Relaxed structures: P63/mmc Ti3AlC2(0001) on F-43m BAs(110)

10 cells of Ti3AlC2(0001) on 5 of BAs(110), with [14-50] along [1-11]; the film is strained by +4.3% and −4.9% in the plane and +0.5% along its normal. The learned potential PET-MAD placed the film on the substrate, for up to three pairs of terminations. DFT then relaxed up to 6 Å on each side of the interface, with the rest of the substrate held and the rest of the film rigid, and the same atoms of each slab alone.

The interface (20 Al, 70 As, 70 B, 40 C and 60 Ti atoms), relaxed in r2SCAN+rVV10:
260
Lattice="-6.7606 4.7805 0 -3.3803 -9.5609 0 0 0 53.76" pbc="T T F"
As -3.384 -8.444 6.622
As -6.764 -3.664 6.622
As -3.384 -3.664 6.622
As -6.764 1.116 6.622
As -3.384 1.116 6.622
B -5.073 -7.442 7.149
B -8.454 -2.662 7.149
B -5.073 -2.662 7.149
B -1.693 -2.662 7.149
B -5.073 2.119 7.149
B -6.762 -4.785 8.448
B -3.381 -4.785 8.448
B -6.762 -0.005 8.448
B -3.381 -0.005 8.448
B -0.001 -0.005 8.448
As -8.451 -5.95 8.463
As -5.071 -5.95 8.463
As -8.451 -1.169 8.463
As -5.071 -1.169 8.463
As -1.69 -1.169 8.463
As -3.378 -8.373 10.149
As -6.758 -3.592 10.149
As -3.378 -3.592 10.149
As -6.758 1.188 10.149
As -3.378 1.188 10.149
B -5.068 -7.178 10.166
B -8.448 -2.397 10.166
B -5.068 -2.397 10.166
B -1.688 -2.397 10.166
B -5.068 2.383 10.166
As -5.07 -5.976 11.841
B -6.761 -4.781 11.841
B -3.38 -4.781 11.841
As -8.451 -1.195 11.841
As -5.07 -1.195 11.841
As -1.69 -1.195 11.841
B -6.761 0 11.841
B -3.38 0 11.841
B 0 0 11.841
As -5.07 3.585 11.841
As -3.38 -8.366 13.531
B -5.07 -7.171 13.531
As -6.761 -3.585 13.531
As -3.38 -3.585 13.531
B -8.451 -2.39 13.531
B -5.07 -2.39 13.531
B -1.69 -2.39 13.531
As -6.761 1.195 13.531
As -3.38 1.195 13.531
B -5.07 2.39 13.531
As -5.07 -5.976 15.222
B -6.761 -4.781 15.222
B -3.38 -4.781 15.222
As -8.451 -1.195 15.222
As -5.07 -1.195 15.222
As -1.69 -1.195 15.222
B -6.761 0 15.222
B -3.38 0 15.222
B 0 0 15.222
As -5.07 3.585 15.222
As -3.38 -8.366 16.912
B -5.07 -7.171 16.912
As -6.761 -3.585 16.912
As -3.38 -3.585 16.912
B -8.451 -2.39 16.912
B -5.07 -2.39 16.912
B -1.69 -2.39 16.912
As -6.761 1.195 16.912
As -3.38 1.195 16.912
B -5.07 2.39 16.912
As -5.07 -5.976 18.602
B -6.761 -4.781 18.602
B -3.38 -4.781 18.602
As -8.451 -1.195 18.602
As -5.07 -1.195 18.602
As -1.69 -1.195 18.602
B -6.761 0 18.602
B -3.38 0 18.602
B 0 0 18.602
As -5.07 3.585 18.602
As -3.38 -8.366 20.292
B -5.07 -7.171 20.292
As -6.761 -3.585 20.292
As -3.38 -3.585 20.292
B -8.451 -2.39 20.292
B -5.07 -2.39 20.292
B -1.69 -2.39 20.292
As -6.761 1.195 20.292
As -3.38 1.195 20.292
B -5.07 2.39 20.292
As -5.07 -5.976 21.982
B -6.761 -4.781 21.982
B -3.38 -4.781 21.982
As -8.451 -1.195 21.982
As -5.07 -1.195 21.982
As -1.69 -1.195 21.982
B -6.761 0 21.982
B -3.38 0 21.982
B 0 0 21.982
As -5.07 3.585 21.982
As -3.38 -8.366 23.672
B -5.07 -7.171 23.672
As -6.761 -3.585 23.672
As -3.38 -3.585 23.672
B -8.451 -2.39 23.672
B -5.07 -2.39 23.672
B -1.69 -2.39 23.672
As -6.761 1.195 23.672
As -3.38 1.195 23.672
B -5.07 2.39 23.672
As -8.457 -5.961 25.341
As -5.045 -5.953 25.331
As -8.444 -1.203 25.34
B -3.391 0.006 25.348
B -6.739 -4.781 25.378
B -3.367 -4.759 25.387
As -5.079 -1.196 25.378
As -1.708 -1.19 25.355
B -6.771 0.011 25.378
B -0.011 -0.017 25.351
B -8.431 -2.487 26.949
As -3.376 -8.401 27.042
B -5.035 -7.178 26.951
As -3.38 1.273 26.981
B -5.104 2.408 27
As -6.721 -3.638 27.129
As -3.369 -3.585 27.146
B -5.056 -2.376 27.087
B -1.719 -2.348 27.059
As -6.808 1.225 27.085
As -8.426 -1.327 28.558
As -5.01 -6.129 28.699
As -5.028 -0.995 28.733
B -3.354 0.289 28.697
As -5.117 3.533 28.735
B -3.347 -9.419 28.848
As -1.735 -1.117 28.761
B -6.901 0.047 28.775
B -6.67 -4.838 28.904
B -3.322 -4.783 28.868
Ti -4.143 -7.781 30.805
Ti -7.131 -6.824 30.807
Ti -7.874 -3.934 30.8
Ti -2.505 -3.035 30.812
Ti -6.173 0.834 30.832
Ti -6.861 3.721 30.834
Ti -4.858 -4.864 30.877
Ti -5.543 -2.062 30.948
Ti -8.575 -0.969 30.926
Ti -3.183 -0.156 30.859
C -5.396 -6.498 31.934
C -8.422 -5.542 31.887
C -9.154 -2.663 31.878
C -3.744 -1.767 31.921
C -6.749 -0.753 31.936
C -1.351 0.194 31.892
C -4.376 1.15 31.892
C -7.456 2.08 31.861
C -3.071 -4.571 32.003
C -6.134 -3.654 31.964
Ti -3.619 -6.192 33.212
Ti -6.668 -5.248 33.207
Ti -9.691 -4.283 33.2
Ti -4.293 -3.33 33.235
Ti -7.352 -2.367 33.224
Ti -1.916 -1.42 33.201
Ti -4.958 -0.448 33.229
Ti -8.004 0.523 33.233
Ti -2.584 1.45 33.197
Ti -5.625 2.415 33.197
C -4.169 -7.795 34.504
C -7.215 -6.839 34.505
C -4.854 -4.922 34.521
C -7.896 -3.967 34.505
C -2.48 -3.003 34.514
C -5.527 -2.05 34.515
C -8.566 -1.094 34.512
C -3.152 -0.14 34.501
C -6.196 0.82 34.499
C -6.872 3.683 34.491
Ti -5.423 -6.532 35.581
Ti -8.465 -5.576 35.581
Ti -3.057 -4.62 35.581
Ti -6.099 -3.663 35.581
Ti -9.141 -2.707 35.581
Ti -3.733 -1.751 35.581
Ti -6.775 -0.795 35.581
Ti -1.367 0.161 35.581
Ti -4.409 1.117 35.581
Ti -7.451 2.073 35.581
Al -3.635 -6.225 37.873
Al -6.678 -5.269 37.873
Al -9.72 -4.313 37.873
Al -4.311 -3.357 37.873
Al -7.354 -2.401 37.873
Al -1.945 -1.445 37.873
Al -4.987 -0.489 37.873
Al -8.03 0.467 37.873
Al -2.621 1.423 37.873
Al -5.663 2.38 37.873
Ti -5.423 -6.531 40.164
Ti -8.465 -5.574 40.164
Ti -3.057 -4.618 40.164
Ti -6.099 -3.662 40.164
Ti -9.141 -2.706 40.164
Ti -3.732 -1.75 40.164
Ti -6.775 -0.794 40.164
Ti -1.366 0.162 40.164
Ti -4.409 1.118 40.164
Ti -7.451 2.074 40.164
C -4.172 -7.788 41.248
C -7.215 -6.832 41.248
C -4.848 -4.92 41.248
C -7.891 -3.964 41.248
C -2.482 -3.008 41.248
C -5.525 -2.052 41.248
C -8.567 -1.096 41.248
C -3.158 -0.14 41.248
C -6.201 0.816 41.248
C -6.877 3.685 41.248
Ti -3.61 -6.187 42.543
Ti -6.652 -5.231 42.543
Ti -9.694 -4.274 42.543
Ti -4.286 -3.318 42.543
Ti -7.328 -2.362 42.543
Ti -1.919 -1.406 42.543
Ti -4.962 -0.45 42.543
Ti -8.004 0.506 42.543
Ti -2.595 1.462 42.543
Ti -5.638 2.418 42.543
C -5.412 -6.504 43.837
C -8.455 -5.548 43.837
C -3.046 -4.592 43.837
C -6.089 -3.636 43.837
C -9.131 -2.68 43.837
C -3.722 -1.724 43.837
C -6.765 -0.768 43.837
C -1.356 0.189 43.837
C -4.398 1.145 43.837
C -7.441 2.101 43.837
Ti -4.163 -7.761 44.92
Ti -7.205 -6.805 44.92
Ti -4.839 -4.893 44.92
Ti -7.881 -3.937 44.92
Ti -2.473 -2.98 44.92
Ti -5.515 -2.024 44.92
Ti -8.557 -1.068 44.92
Ti -3.149 -0.112 44.92
Ti -6.191 0.844 44.92
Ti -6.867 3.712 44.92
Al -3.555 -6.119 47.162
Al -6.597 -5.163 47.162
Al -9.64 -4.207 47.162
Al -4.231 -3.251 47.162
Al -7.273 -2.295 47.162
Al -1.865 -1.339 47.162
Al -4.907 -0.382 47.162
Al -7.949 0.574 47.162
Al -2.541 1.53 47.162
Al -5.583 2.486 47.162

The strained slab of P63/mmc Ti3AlC2(0001) alone (20 Al, 40 C and 60 Ti atoms), relaxed in r2SCAN+rVV10:
120
Lattice="-6.7606 4.7805 0 -3.3803 -9.5609 0 0 0 30.24" pbc="T T F"
Ti -4.168 -7.725 6.981
Ti -7.21 -6.769 6.981
Ti -4.844 -4.857 6.981
Ti -7.886 -3.901 6.981
Ti -2.478 -2.944 6.981
Ti -5.52 -1.988 6.981
Ti -8.562 -1.032 6.981
Ti -3.154 -0.076 6.981
Ti -6.196 0.88 6.981
Ti -6.872 3.748 6.981
C -5.421 -6.47 8.005
C -8.463 -5.514 8.005
C -3.055 -4.558 8.005
C -6.097 -3.602 8.005
C -9.139 -2.646 8.005
C -3.731 -1.69 8.005
C -6.773 -0.734 8.005
C -1.365 0.222 8.005
C -4.407 1.178 8.005
C -7.449 2.134 8.005
Ti -3.612 -6.156 9.338
Ti -6.655 -5.2 9.338
Ti -9.697 -4.244 9.338
Ti -4.289 -3.288 9.338
Ti -7.331 -2.332 9.338
Ti -1.922 -1.376 9.338
Ti -4.964 -0.42 9.338
Ti -8.007 0.536 9.338
Ti -2.598 1.493 9.338
Ti -5.641 2.449 9.338
C -4.175 -7.757 10.621
C -7.217 -6.801 10.621
C -4.851 -4.889 10.621
C -7.893 -3.933 10.621
C -2.484 -2.976 10.621
C -5.527 -2.02 10.621
C -8.569 -1.064 10.621
C -3.16 -0.108 10.621
C -6.203 0.848 10.621
C -6.879 3.716 10.621
Ti -5.427 -6.501 11.697
Ti -8.469 -5.545 11.697
Ti -3.061 -4.588 11.697
Ti -6.103 -3.632 11.697
Ti -9.145 -2.676 11.697
Ti -3.737 -1.72 11.697
Ti -6.779 -0.764 11.697
Ti -1.371 0.192 11.697
Ti -4.413 1.148 11.697
Ti -7.455 2.104 11.697
Al -3.639 -6.194 13.989
Al -6.681 -5.238 13.989
Al -9.724 -4.282 13.989
Al -4.315 -3.326 13.989
Al -7.357 -2.37 13.989
Al -1.949 -1.414 13.989
Al -4.991 -0.458 13.989
Al -8.034 0.498 13.989
Al -2.625 1.454 13.989
Al -5.667 2.41 13.989
Ti -5.427 -6.5 16.28
Ti -8.469 -5.543 16.28
Ti -3.06 -4.587 16.28
Ti -6.103 -3.631 16.28
Ti -9.145 -2.675 16.28
Ti -3.736 -1.719 16.28
Ti -6.779 -0.763 16.28
Ti -1.37 0.193 16.28
Ti -4.412 1.149 16.28
Ti -7.455 2.105 16.28
C -4.176 -7.757 17.363
C -7.219 -6.801 17.363
C -4.852 -4.889 17.363
C -7.895 -3.933 17.363
C -2.486 -2.977 17.363
C -5.529 -2.021 17.363
C -8.571 -1.065 17.363
C -3.162 -0.109 17.363
C -6.205 0.848 17.363
C -6.881 3.716 17.363
Ti -3.614 -6.156 18.659
Ti -6.656 -5.199 18.659
Ti -9.698 -4.243 18.659
Ti -4.29 -3.287 18.659
Ti -7.332 -2.331 18.659
Ti -1.923 -1.375 18.659
Ti -4.966 -0.419 18.659
Ti -8.008 0.537 18.659
Ti -2.599 1.493 18.659
Ti -5.642 2.449 18.659
C -5.416 -6.473 19.952
C -8.459 -5.517 19.952
C -3.05 -4.561 19.952
C -6.093 -3.605 19.952
C -9.135 -2.649 19.952
C -3.726 -1.693 19.952
C -6.769 -0.737 19.952
C -1.36 0.22 19.952
C -4.402 1.176 19.952
C -7.445 2.132 19.952
Ti -4.167 -7.73 21.036
Ti -7.209 -6.774 21.036
Ti -4.843 -4.862 21.036
Ti -7.885 -3.906 21.036
Ti -2.477 -2.949 21.036
Ti -5.519 -1.993 21.036
Ti -8.561 -1.037 21.036
Ti -3.153 -0.081 21.036
Ti -6.195 0.875 21.036
Ti -6.871 3.743 21.036
Al -3.559 -6.088 23.278
Al -6.601 -5.132 23.278
Al -9.643 -4.176 23.278
Al -4.235 -3.22 23.278
Al -7.277 -2.264 23.278
Al -1.869 -1.308 23.278
Al -4.911 -0.351 23.278
Al -7.953 0.605 23.278
Al -2.545 1.561 23.278
Al -5.587 2.517 23.278
